Relaxed surfaces of Al5Mo7N14 (Cm)

Miller indices refer to the conventional cell with roughly a = 5.0 Å, b = 8.6 Å, c = 35.6 Å, beta = 92.7°. A slab's termination, or an adsorbate's site, needn't be the most stable one. Unless it was free, the lattice is the bulk crystal's, which may come from another functional.

A (001) slab (15 Al, 21 Mo and 42 N atoms), relaxed in r2SCAN with the first 58 atoms held:
78
Lattice="4.9592 0 0 2.4799 4.2946 0 0 0 50.2162" pbc="T T F"
Al 2.48 1.432 12.311
Al 4.959 2.863 12.311
N 1.749 0 13.538
N 4.085 1.515 13.538
N 1.605 2.78 13.538
Mo 3.35 0 14.841
Mo 0.804 1.394 14.841
Mo 3.284 2.902 14.841
N 1.751 0 16.153
N 4.084 1.517 16.153
N 1.604 2.779 16.153
Al 2.48 1.432 17.333
Al 4.959 2.863 17.333
N 3.217 0.001 18.621
N 5.83 1.509 18.621
N 3.35 2.787 18.621
Al 1.584 0.001 19.469
Al 4.167 1.373 19.47
Al 6.646 2.923 19.469
N 1.65 0.001 21.27
N 4.133 1.431 21.27
N 6.613 2.866 21.27
Mo 3.326 0.001 22.522
Mo 5.774 1.415 22.522
Mo 3.295 2.883 22.522
N 1.734 0.001 23.834
N 4.091 1.504 23.834
N 6.571 2.794 23.834
Al 2.479 1.433 25.017
Al 4.958 2.865 25.017
N 3.21 0.002 26.258
N 5.832 1.515 26.258
N 3.353 2.783 26.258
Mo 1.61 0.002 27.555
Mo 4.153 1.397 27.555
Mo 6.632 2.901 27.555
N 3.21 0.002 28.864
N 5.832 1.515 28.864
N 3.353 2.783 28.864
Al 2.479 1.433 30.051
Al 4.958 2.865 30.051
N 1.747 0.002 31.291
N 4.085 1.515 31.291
N 6.564 2.783 31.291
Mo 3.347 0.002 32.589
Mo 5.764 1.397 32.589
Mo 3.285 2.901 32.589
N 1.748 0.002 33.899
N 4.084 1.516 33.899
N 6.564 2.782 33.899
Al 2.479 1.433 35.084
Al 4.958 2.864 35.084
N 3.224 0.003 36.324
N 5.824 1.504 36.324
N 3.346 2.795 36.324
Mo 1.628 0.003 37.608
Mo 4.143 1.414 37.613
Mo 6.622 2.886 37.608
Al 2.479 1.432 7.615
N 3.269 0.04 8.551
N 0.879 1.445 8.551
N 3.291 2.812 8.551
Mo 4.168 1.412 9.812
Mo 6.612 2.904 9.812
Mo 4.098 4.274 9.812
N 3.214 0.004 11.13
N 0.876 1.509 11.13
N 3.348 2.782 11.13
N 3.275 0.002 38.995
N 0.838 1.429 38.995
N 3.317 2.872 38.995
Mo 4.933 0.003 40.417
Mo 2.488 1.454 40.419
Mo 4.968 2.846 40.419
N 3.247 0.003 41.663
N 0.851 1.386 41.663
N 3.331 2.914 41.663
Al 1.649 0.002 42.709

A (001) slab (15 Al, 21 Mo and 42 N atoms), relaxed in r2SCAN with the first 55 atoms held:
78
Lattice="4.9592 0 0 2.4799 4.2946 0 0 0 48.9769" pbc="T T F"
N 0.907 1.433 12.669
N 3.263 2.938 12.668
N 5.744 4.226 12.669
Al 1.651 0.003 13.893
Al 6.611 2.867 13.893
N 2.38 1.435 15.095
N 5.006 2.951 15.095
N 2.527 4.213 15.096
Mo 3.327 0.042 16.404
Mo 5.739 1.435 16.404
Mo 3.327 2.827 16.404
N 2.381 1.435 17.712
N 5.006 2.95 17.712
N 2.526 4.214 17.712
Al 1.651 0.003 18.913
Al 6.611 2.866 18.913
N 0.921 1.435 20.141
N 3.257 2.949 20.141
N 5.736 4.215 20.141
Mo 4.935 0.041 21.443
Mo 2.522 1.435 21.443
Mo 4.936 2.828 21.443
N 0.923 1.435 22.756
N 3.256 2.951 22.756
N 5.735 4.213 22.756
Al 1.651 0.003 23.936
Al 6.611 2.866 23.936
N 2.389 1.435 25.223
N 5.002 2.943 25.223
N 2.522 4.221 25.223
Al 3.338 0.063 26.072
Al 5.715 1.435 26.072
Al 3.339 2.807 26.072
N 3.305 0.006 27.873
N 5.781 1.436 27.873
N 3.305 2.865 27.873
Mo 4.946 0.022 29.125
Mo 2.498 1.436 29.125
Mo 4.947 2.849 29.125
N 0.906 1.436 30.436
N 3.263 2.938 30.436
N 5.743 4.228 30.436
Al 1.651 0.004 31.62
Al 6.61 2.867 31.62
N 2.382 1.436 32.861
N 5.004 2.95 32.861
N 2.525 4.217 32.861
Mo 3.324 0.04 34.158
Mo 5.742 1.436 34.158
Mo 3.325 2.831 34.158
N 2.382 1.436 35.467
N 5.004 2.949 35.467
N 2.525 4.217 35.467
Al 1.65 0.004 36.654
Al 6.61 2.867 36.654
N 0.827 1.428 7.418
N 3.309 2.858 7.418
N 5.789 4.293 7.418
Mo 1.653 0 8.513
Mo 4.133 1.432 8.527
Mo 1.653 2.863 8.513
N 0.837 1.435 10.015
N 3.299 2.876 10.016
N 5.778 4.288 10.015
Mo 4.946 0.022 11.369
Mo 2.501 1.434 11.369
Mo 4.947 2.846 11.369
N 0.917 1.436 37.889
N 3.258 2.948 37.889
N 5.737 4.219 37.889
Mo 4.937 0.038 39.193
Mo 2.516 1.436 39.193
Mo 4.938 2.834 39.193
N 0.901 1.436 40.522
N 3.265 2.934 40.522
N 5.745 4.232 40.522
Al 1.65 0.004 41.68
Al 6.61 2.868 41.68
